Relaxed surfaces of Ti3Zn2O (P4132)

Miller indices refer to the conventional cell with roughly a = 6.9 Å. A slab's termination, or an adsorbate's site, needn't be the most stable one. Unless it was free, the lattice is the bulk crystal's, which may come from another functional.

A (221) slab with N added as an adsorbate (1 N, 16 O, 48 Ti and 32 Zn atoms, net moment 3.2 μB), relaxed in RPBE with the first 48 atoms held:
97
Lattice="9.7745 0 0 4.8873 14.6618 0 0 0 23.7934" pbc="T T F"
Ti 5.632 14.501 6.215
Zn 9.116 10.954 6.339
O 9.788 14.584 6.48
O 11.043 4.7 6.828
Ti 5.15 7.306 6.816
Ti 9.014 4.168 7.003
Zn 12.263 7.998 7.032
Ti 6.137 1.259 7.126
O 7.412 2.882 7.106
Ti 11.752 10.791 7.147
Zn 12.94 13.578 7.063
Ti 1.592 2.766 7.218
Zn 4.859 11.643 7.178
Ti 3.205 0.315 7.279
Ti 3.271 5.26 7.313
Zn 7.939 6.773 7.251
Zn 9.778 8.652 7.26
Zn 7.262 12.344 7.391
Ti 6.112 4.582 7.487
Ti 7.028 9.419 7.484
Ti 8.979 1.525 7.703
Ti 10.274 13.092 7.754
O 1.213 0.837 7.907
Ti 10.652 6.15 8.293
Zn 4.219 9.45 8.257
Zn 4.164 2.787 8.374
O 4.888 6.084 8.458
O 10.996 11.404 8.98
Ti 5.305 13.858 8.994
Ti 8.97 10.708 9.177
Ti 6.109 7.609 9.344
Zn 12.218 14.551 9.346
Ti 6.913 2.732 9.359
Zn 8.034 5.356 9.434
Zn 9.775 3.493 9.521
Ti 3.248 6.913 9.541
Zn 4.887 0.58 9.591
O 7.331 9.367 9.556
Ti 11.383 9.367 9.556
Ti 13.022 11.821 9.57
Zn 8.034 13.378 9.678
Ti 2.026 1.34 9.753
Zn 2.444 4.184 9.765
Ti 6.109 11.125 9.767
Ti 8.97 8.027 9.935
Ti 5.305 4.877 10.117
O 10.996 7.331 10.132
Zn 9.071 1.284 10.586
O 4.89 12.603 10.744
Ti 10.613 12.604 10.708
Zn 4.193 9.325 10.84
O 6.092 3.261 11.305
Ti 10.179 5.723 11.274
Ti 4.081 2.589 11.516
Zn 7.354 6.43 11.621
Ti 6.954 9.276 11.636
Ti 6.107 14.135 11.648
Zn 8.053 11.874 11.74
O 2.45 1.248 11.842
Zn 4.887 7.094 11.839
Zn 9.76 9.969 11.776
Ti 6.5 1.228 11.889
Ti 8.117 3.688 11.862
Ti 13.006 13.388 11.903
Ti 1.217 2.995 12.046
Zn 3.167 5.236 11.985
Ti 11.776 7.853 12.07
Zn 12.2 10.654 12.089
Ti 8.975 14.566 12.231
O 10.982 13.84 12.423
Ti 5.358 11.368 12.531
O 9.778 4.512 12.936
Zn 9.057 7.811 13.049
Zn 9.112 1.158 13.147
Ti 5.768 4.432 13.122
Ti 10.26 12.181 13.645
Ti 4.15 9.055 13.716
O 6.076 9.667 13.655
Ti 2.16 1.182 13.916
Ti 10.996 5.999 13.923
Zn 7.31 13.009 13.908
Ti 6.492 7.676 14.03
Ti 8.175 5.315 14.104
Ti 7.989 10.309 14.077
Zn 4.901 1.951 14.176
Zn 3.047 3.813 14.157
Zn 4.874 13.619 14.193
O 12.294 7.691 14.305
Ti 11.029 9.33 14.343
Zn 12.911 11.681 14.326
Ti 11.769 14.484 14.273
Zn 7.389 2.598 14.385
Ti 4.11 6.403 14.378
Ti 10.041 3.296 14.586
O 6.144 5.838 14.596
N 9.729 10.653 14.746
Zn 9.158 14.308 15.085

A (221) slab (16 O, 48 Ti and 32 Zn atoms, net moment 16.1 μB), relaxed in r2SCAN with the first 44 atoms held:
96
Lattice="9.6275 0 0 4.8137 14.4412 0 0 0 23.6559" pbc="T T F"
Ti 5.215 0.803 10.187
O 6.017 12.837 10.187
Ti 13.639 12.168 10.376
Zn 2.407 1.493 10.549
Ti 2.005 4.279 10.565
Zn 3.097 6.878 10.633
Ti 10.831 9.093 10.564
Zn 4.814 5.044 10.716
Zn 9.627 2.177 10.791
Ti 8.023 8.424 10.753
Ti 6.418 10.831 10.754
O 12.034 10.831 10.754
Ti 8.023 13.238 10.754
Zn 7.911 0.342 10.875
Ti 6.819 2.941 10.943
Ti 10.831 12.569 10.943
Zn 7.221 5.728 10.958
Ti 4.012 9.494 11.132
Ti 10.029 6.418 11.321
O 6.017 8.825 11.321
Zn 4.123 2.867 11.767
Ti 5.616 14.04 11.888
O 9.627 14.04 11.888
Zn 8.937 10.772 12.009
O 10.831 4.814 12.456
Ti 5.215 7.221 12.456
Ti 8.825 4.145 12.645
Ti 6.017 1.07 12.833
Zn 12.034 7.911 12.819
Ti 11.633 10.698 12.834
Zn 12.725 13.297 12.902
Ti 3.209 0.401 13.023
Ti 1.604 2.808 13.023
O 7.221 2.808 13.023
Ti 3.209 5.215 13.023
Zn 4.814 11.462 12.986
Zn 7.911 6.76 13.144
Zn 9.627 8.595 13.061
Ti 6.017 4.546 13.213
Ti 6.819 9.36 13.212
Zn 7.221 12.146 13.227
Ti 8.825 1.471 13.401
O 1.203 0.802 13.59
Ti 10.029 12.836 13.59
Ti 5.526 1.378 7.44
O 9.634 1.531 7.736
Zn 4.141 12.373 7.652
Ti 9.885 8.798 8.044
O 6.043 6.24 8.059
Ti 4.064 5.741 8.195
Zn 3.116 0.538 8.343
Ti 1.253 2.84 8.339
Zn 7.252 9.495 8.337
O 2.483 4.461 8.356
Ti 6.783 12.261 8.362
Zn 9.595 13.077 8.436
Ti 7.939 1.887 8.486
Ti 6.403 4.338 8.458
Ti 8.014 6.774 8.539
Zn 3.019 8.297 8.549
Zn 4.811 10.127 8.516
Ti 10.843 6.142 8.709
Ti 11.713 10.888 8.713
Zn 11.97 13.749 8.661
Ti 4.029 3.108 8.924
Ti 0.498 0.054 8.981
O 5.996 2.428 9.121
Ti 5.652 7.669 9.519
Zn 8.973 10.909 9.488
Zn 8.924 4.34 9.598
O 9.622 7.594 9.673
O 4.806 6.046 14.104
Zn 4.098 9.293 14.167
Zn 4.16 2.73 14.288
Ti 10.473 5.942 14.266
O 10.769 11.161 14.741
Ti 5.249 13.607 14.723
Ti 8.87 10.552 14.86
Ti 6.918 2.748 15.061
Ti 6.023 7.498 15.057
Zn 12.021 14.364 15.052
Zn 7.833 5.336 15.23
Ti 11.208 9.196 15.204
Ti 12.673 11.686 15.186
Zn 4.78 0.541 15.278
Zn 9.631 3.495 15.282
Ti 3.22 6.842 15.263
Ti 1.948 1.385 15.419
Zn 2.449 4.132 15.448
O 7.293 9.187 15.394
Ti 6.035 10.83 15.383
Zn 7.835 13.131 15.438
Ti 8.862 7.897 15.55
Ti 5.074 4.828 15.728
O 10.85 7.345 15.719
Zn 8.945 1.241 16.18

A (221) slab (16 O, 48 Ti and 32 Zn atoms, net moment 16.1 μB), relaxed in r2SCAN with the first 48 atoms held:
96
Lattice="9.6275 0 0 4.8137 14.4412 0 0 0 23.6559" pbc="T T F"
Ti 5.526 1.378 6.19
Zn 4.141 12.373 6.402
O 9.634 1.531 6.486
O 6.043 6.24 6.809
Ti 9.885 8.798 6.794
Ti 4.064 5.741 6.945
Zn 3.116 0.538 7.093
Ti 1.253 2.84 7.089
O 2.483 4.461 7.106
Zn 7.252 9.495 7.087
Ti 6.783 12.261 7.112
Ti 7.939 1.887 7.236
Ti 6.403 4.338 7.208
Zn 9.595 13.077 7.186
Ti 8.014 6.774 7.289
Zn 3.019 8.297 7.299
Zn 4.811 10.127 7.266
Zn 11.97 13.749 7.411
Ti 10.843 6.142 7.459
Ti 11.713 10.888 7.463
Ti 0.498 0.054 7.731
Ti 4.029 3.108 7.674
O 5.996 2.428 7.871
Zn 8.973 10.909 8.238
Zn 8.924 4.34 8.348
Ti 5.652 7.669 8.269
O 9.622 7.594 8.423
Ti 5.215 0.803 8.937
O 6.017 12.837 8.937
Ti 13.639 12.168 9.126
Zn 2.407 1.493 9.299
Ti 2.005 4.279 9.315
Ti 10.831 9.093 9.314
Zn 3.097 6.878 9.383
Zn 9.627 2.177 9.541
Zn 4.814 5.044 9.466
Ti 8.023 8.424 9.503
Ti 6.418 10.831 9.504
O 12.034 10.831 9.504
Ti 8.023 13.238 9.504
Zn 7.911 0.342 9.625
Ti 6.819 2.941 9.693
Zn 7.221 5.728 9.708
Ti 10.831 12.569 9.693
Ti 4.012 9.494 9.882
Ti 10.029 6.418 10.071
O 6.017 8.825 10.071
Zn 4.123 2.867 10.517
Ti 5.632 14.037 10.614
O 9.631 14.023 10.664
Zn 8.947 10.776 10.76
O 10.815 4.824 11.224
Ti 5.207 7.24 11.19
Ti 8.828 4.154 11.416
Zn 12.041 7.935 11.538
Ti 6.018 1.082 11.593
Ti 11.669 10.729 11.566
Zn 12.736 13.304 11.625
Zn 4.807 11.456 11.742
Ti 3.192 0.368 11.799
Ti 1.597 2.825 11.808
O 7.234 2.819 11.751
Ti 3.187 5.239 11.771
Zn 9.624 8.596 11.764
Zn 7.933 6.764 11.889
Ti 6.01 4.56 11.966
Ti 6.79 9.344 11.988
Zn 7.228 12.104 11.957
Ti 8.847 1.485 12.147
O 1.203 0.805 12.3
Ti 10.063 12.81 12.422
O 4.796 6.058 12.846
Zn 4.097 9.294 12.919
Zn 4.16 2.729 13.037
Ti 10.472 5.949 13.025
O 10.783 11.145 13.499
Ti 5.261 13.607 13.45
Ti 8.871 10.54 13.61
Ti 6.922 2.754 13.797
Ti 6.018 7.491 13.808
Zn 12.031 14.363 13.789
Ti 11.208 9.189 13.926
Ti 12.693 11.695 13.939
Zn 4.785 0.543 14.037
Zn 9.63 3.499 14.043
Zn 7.831 5.34 13.978
Ti 3.218 6.849 14.01
Ti 6.031 10.828 14.142
Ti 1.945 1.374 14.162
Zn 2.451 4.138 14.204
O 7.287 9.183 14.152
Zn 7.839 13.114 14.169
Ti 8.861 7.899 14.288
Ti 5.069 4.837 14.476
O 10.846 7.352 14.465
Zn 8.949 1.239 14.916

A (221) slab (16 O, 48 Ti and 32 Zn atoms, net moment 16.5 μB), relaxed in r2SCAN with the first 48 atoms held:
96
Lattice="9.6275 0 0 4.8137 14.4412 0 0 0 23.6559" pbc="T T F"
Zn 8.945 1.241 6.226
Ti 5.074 4.828 6.678
O 10.85 7.345 6.687
Ti 8.862 7.897 6.856
Ti 1.948 1.385 6.987
Zn 2.449 4.132 6.957
O 7.293 9.187 7.012
Ti 6.035 10.83 7.023
Zn 7.835 13.131 6.968
Zn 4.78 0.541 7.128
Zn 9.631 3.495 7.124
Ti 3.22 6.842 7.143
Zn 7.833 5.336 7.175
Ti 11.208 9.196 7.201
Ti 12.673 11.686 7.22
Ti 6.918 2.748 7.344
Ti 6.023 7.498 7.349
Zn 12.021 14.364 7.353
Ti 8.87 10.552 7.546
O 10.769 11.161 7.665
Ti 5.249 13.607 7.683
Zn 4.16 2.73 8.118
Ti 10.473 5.942 8.14
Zn 4.098 9.293 8.239
O 4.806 6.046 8.301
O 1.203 0.802 8.816
Ti 10.029 12.836 8.816
Ti 8.825 1.471 9.005
Ti 6.017 4.546 9.193
Ti 6.819 9.36 9.194
Zn 7.221 12.146 9.178
Zn 7.911 6.76 9.262
Zn 9.627 8.595 9.345
Ti 3.209 0.401 9.383
Ti 1.604 2.808 9.383
O 7.221 2.808 9.383
Ti 3.209 5.215 9.383
Zn 4.814 11.462 9.42
Zn 12.725 13.297 9.504
Ti 6.017 1.07 9.572
Zn 12.034 7.911 9.587
Ti 11.633 10.698 9.572
Ti 8.825 4.145 9.761
Ti 5.215 7.221 9.95
O 10.831 4.814 9.95
Zn 8.937 10.772 10.397
Ti 5.616 14.04 10.517
O 9.627 14.04 10.517
Zn 4.119 2.855 10.624
Ti 10.013 6.395 11.074
O 6.003 8.81 11.102
Ti 4.013 9.486 11.302
Ti 6.858 2.916 11.432
Zn 7.231 5.696 11.42
Zn 7.932 0.322 11.545
Ti 10.826 12.553 11.466
Zn 9.611 2.202 11.567
O 12.045 10.822 11.649
Zn 4.822 5.041 11.652
Ti 7.999 8.401 11.661
Ti 6.399 10.8 11.722
Ti 7.998 13.259 11.676
Ti 1.997 4.307 11.848
Zn 3.126 6.874 11.766
Zn 2.379 1.527 11.854
Ti 10.831 9.07 11.866
Ti 13.642 12.168 12.048
Ti 5.245 0.8 12.215
O 6.009 12.84 12.217
O 9.611 7.577 12.73
Zn 8.926 4.336 12.804
Ti 5.651 7.658 12.898
Zn 8.97 10.903 12.921
O 6.005 2.432 13.258
Ti 0.505 0.058 13.417
Ti 4.033 3.108 13.462
Ti 10.844 6.144 13.693
Ti 11.711 10.886 13.694
Zn 11.967 13.746 13.751
Ti 7.939 1.887 13.912
Ti 6.406 4.328 13.931
Ti 8.014 6.757 13.864
Zn 3.018 8.287 13.864
Zn 4.802 10.119 13.918
Zn 3.122 0.552 14.046
O 2.489 4.461 14.045
Zn 9.593 13.079 13.968
Ti 1.256 2.85 14.058
Zn 7.253 9.481 14.086
Ti 6.783 12.271 14.061
Ti 4.07 5.73 14.2
O 6.047 6.227 14.343
Ti 9.877 8.782 14.369
O 9.638 1.536 14.652
Zn 4.14 12.374 14.762
Ti 5.532 1.393 14.956

A (221) slab with H added as an adsorbate (1 H, 16 O, 48 Ti and 32 Zn atoms, net moment 15 μB), relaxed in r2SCAN with the first 48 atoms held:
97
Lattice="9.6275 0 0 4.8137 14.4412 0 0 0 23.6559" pbc="T T F"
Ti 5.526 1.378 6.19
Zn 4.141 12.373 6.402
O 9.634 1.531 6.486
O 6.043 6.24 6.809
Ti 9.885 8.798 6.794
Ti 4.064 5.741 6.945
Zn 3.116 0.538 7.093
Ti 1.253 2.84 7.089
O 2.483 4.461 7.106
Zn 7.252 9.495 7.087
Ti 6.783 12.261 7.112
Ti 7.939 1.887 7.236
Ti 6.403 4.338 7.208
Zn 9.595 13.077 7.186
Ti 8.014 6.774 7.289
Zn 3.019 8.297 7.299
Zn 4.811 10.127 7.266
Zn 11.97 13.749 7.411
Ti 10.843 6.142 7.459
Ti 11.713 10.888 7.463
Ti 0.498 0.054 7.731
Ti 4.029 3.108 7.674
O 5.996 2.428 7.871
Zn 8.973 10.909 8.238
Zn 8.924 4.34 8.348
Ti 5.652 7.669 8.269
O 9.622 7.594 8.423
Ti 5.215 0.803 8.937
O 6.017 12.837 8.937
Ti 13.639 12.168 9.126
Zn 2.407 1.493 9.299
Ti 2.005 4.279 9.315
Ti 10.831 9.093 9.314
Zn 3.097 6.878 9.383
Zn 9.627 2.177 9.541
Zn 4.814 5.044 9.466
Ti 8.023 8.424 9.503
Ti 6.418 10.831 9.504
O 12.034 10.831 9.504
Ti 8.023 13.238 9.504
Zn 7.911 0.342 9.625
Ti 6.819 2.941 9.693
Zn 7.221 5.728 9.708
Ti 10.831 12.569 9.693
Ti 4.012 9.494 9.882
Ti 10.029 6.418 10.071
O 6.017 8.825 10.071
Zn 4.123 2.867 10.517
Ti 5.632 14.031 10.623
O 9.633 14.024 10.667
Zn 8.947 10.78 10.762
O 10.814 4.823 11.224
Ti 5.206 7.24 11.19
Ti 8.827 4.153 11.416
Zn 12.041 7.936 11.538
Ti 6.017 1.086 11.592
Ti 11.664 10.727 11.563
Zn 12.738 13.302 11.625
Zn 4.807 11.451 11.727
Ti 3.19 0.362 11.804
Ti 1.594 2.826 11.811
O 7.239 2.817 11.75
Ti 3.185 5.24 11.771
Zn 9.624 8.598 11.761
Zn 7.932 6.767 11.889
Ti 6.009 4.56 11.967
Ti 6.789 9.344 11.985
Zn 7.224 12.101 11.958
Ti 8.853 1.48 12.159
O 1.202 0.797 12.302
Ti 10.079 12.81 12.429
O 4.796 6.061 12.845
Zn 4.099 9.298 12.913
Zn 4.159 2.732 13.038
Ti 10.467 5.951 13.024
O 10.791 11.147 13.511
Ti 5.258 13.566 13.478
Ti 8.877 10.547 13.605
Ti 6.918 2.756 13.796
Ti 6.016 7.5 13.81
Zn 12.029 14.371 13.78
Ti 11.21 9.189 13.918
Ti 12.712 11.703 13.923
Zn 4.785 0.546 14.038
Zn 9.627 3.508 14.041
Zn 7.828 5.344 13.977
Ti 3.214 6.854 14.012
O 7.282 9.204 14.146
Ti 6.017 10.842 14.147
Ti 1.942 1.373 14.158
Zn 2.449 4.142 14.203
Zn 7.855 13.116 14.155
Ti 8.853 7.907 14.284
Ti 5.068 4.843 14.475
O 10.838 7.357 14.464
H 4.762 12.186 14.783
Zn 8.96 1.246 14.9

A (221) slab with N added as an adsorbate (1 N, 16 O, 48 Ti and 32 Zn atoms, net moment 13.6 μB), relaxed in r2SCAN with the first 48 atoms held:
97
Lattice="9.6275 0 0 4.8137 14.4412 0 0 0 23.6559" pbc="T T F"
Ti 5.526 1.378 6.19
Zn 4.141 12.373 6.402
O 9.634 1.531 6.486
O 6.043 6.24 6.809
Ti 9.885 8.798 6.794
Ti 4.064 5.741 6.945
Zn 3.116 0.538 7.093
Ti 1.253 2.84 7.089
O 2.483 4.461 7.106
Zn 7.252 9.495 7.087
Ti 6.783 12.261 7.112
Ti 7.939 1.887 7.236
Ti 6.403 4.338 7.208
Zn 9.595 13.077 7.186
Ti 8.014 6.774 7.289
Zn 3.019 8.297 7.299
Zn 4.811 10.127 7.266
Zn 11.97 13.749 7.411
Ti 10.843 6.142 7.459
Ti 11.713 10.888 7.463
Ti 0.498 0.054 7.731
Ti 4.029 3.108 7.674
O 5.996 2.428 7.871
Zn 8.973 10.909 8.238
Zn 8.924 4.34 8.348
Ti 5.652 7.669 8.269
O 9.622 7.594 8.423
Ti 5.215 0.803 8.937
O 6.017 12.837 8.937
Ti 13.639 12.168 9.126
Zn 2.407 1.493 9.299
Ti 2.005 4.279 9.315
Ti 10.831 9.093 9.314
Zn 3.097 6.878 9.383
Zn 9.627 2.177 9.541
Zn 4.814 5.044 9.466
Ti 8.023 8.424 9.503
Ti 6.418 10.831 9.504
O 12.034 10.831 9.504
Ti 8.023 13.238 9.504
Zn 7.911 0.342 9.625
Ti 6.819 2.941 9.693
Zn 7.221 5.728 9.708
Ti 10.831 12.569 9.693
Ti 4.012 9.494 9.882
Ti 10.029 6.418 10.071
O 6.017 8.825 10.071
Zn 4.123 2.867 10.517
Ti 5.634 14.008 10.645
O 9.629 14.025 10.671
Zn 8.943 10.781 10.766
O 10.819 4.827 11.221
Ti 5.206 7.241 11.188
Ti 8.83 4.16 11.407
Zn 12.044 7.946 11.541
Ti 6.014 1.098 11.582
Ti 11.697 10.741 11.558
Zn 12.753 13.301 11.647
Zn 4.802 11.431 11.695
Ti 3.189 0.361 11.822
Ti 1.595 2.834 11.823
O 7.239 2.827 11.75
Ti 3.19 5.244 11.769
Zn 9.629 8.597 11.762
Zn 7.935 6.768 11.882
Ti 6.011 4.565 11.962
Ti 6.792 9.341 11.977
Zn 7.207 12.086 11.988
Ti 8.843 1.489 12.162
O 1.198 0.804 12.319
Ti 10.087 12.813 12.425
O 4.806 6.062 12.843
Zn 4.111 9.302 12.919
Zn 4.16 2.747 13.032
Ti 10.473 5.964 13.012
O 10.788 11.138 13.457
Ti 5.308 13.612 13.546
Ti 8.885 10.53 13.614
Ti 6.909 2.773 13.797
Ti 6.029 7.497 13.81
Zn 12.008 14.402 13.769
Ti 11.222 9.196 13.942
Zn 4.798 0.571 14.047
Zn 9.628 3.541 14.035
Zn 7.831 5.349 13.972
Ti 3.222 6.862 14.001
Ti 12.651 11.755 14.018
Zn 7.92 13.117 14.144
Ti 1.968 1.412 14.174
Zn 2.452 4.164 14.202
O 7.311 9.165 14.16
Ti 6.04 10.777 14.226
Ti 8.873 7.887 14.286
Ti 5.069 4.848 14.477
O 10.854 7.362 14.47
N 4.77 12.106 14.619
Zn 8.961 1.306 14.885
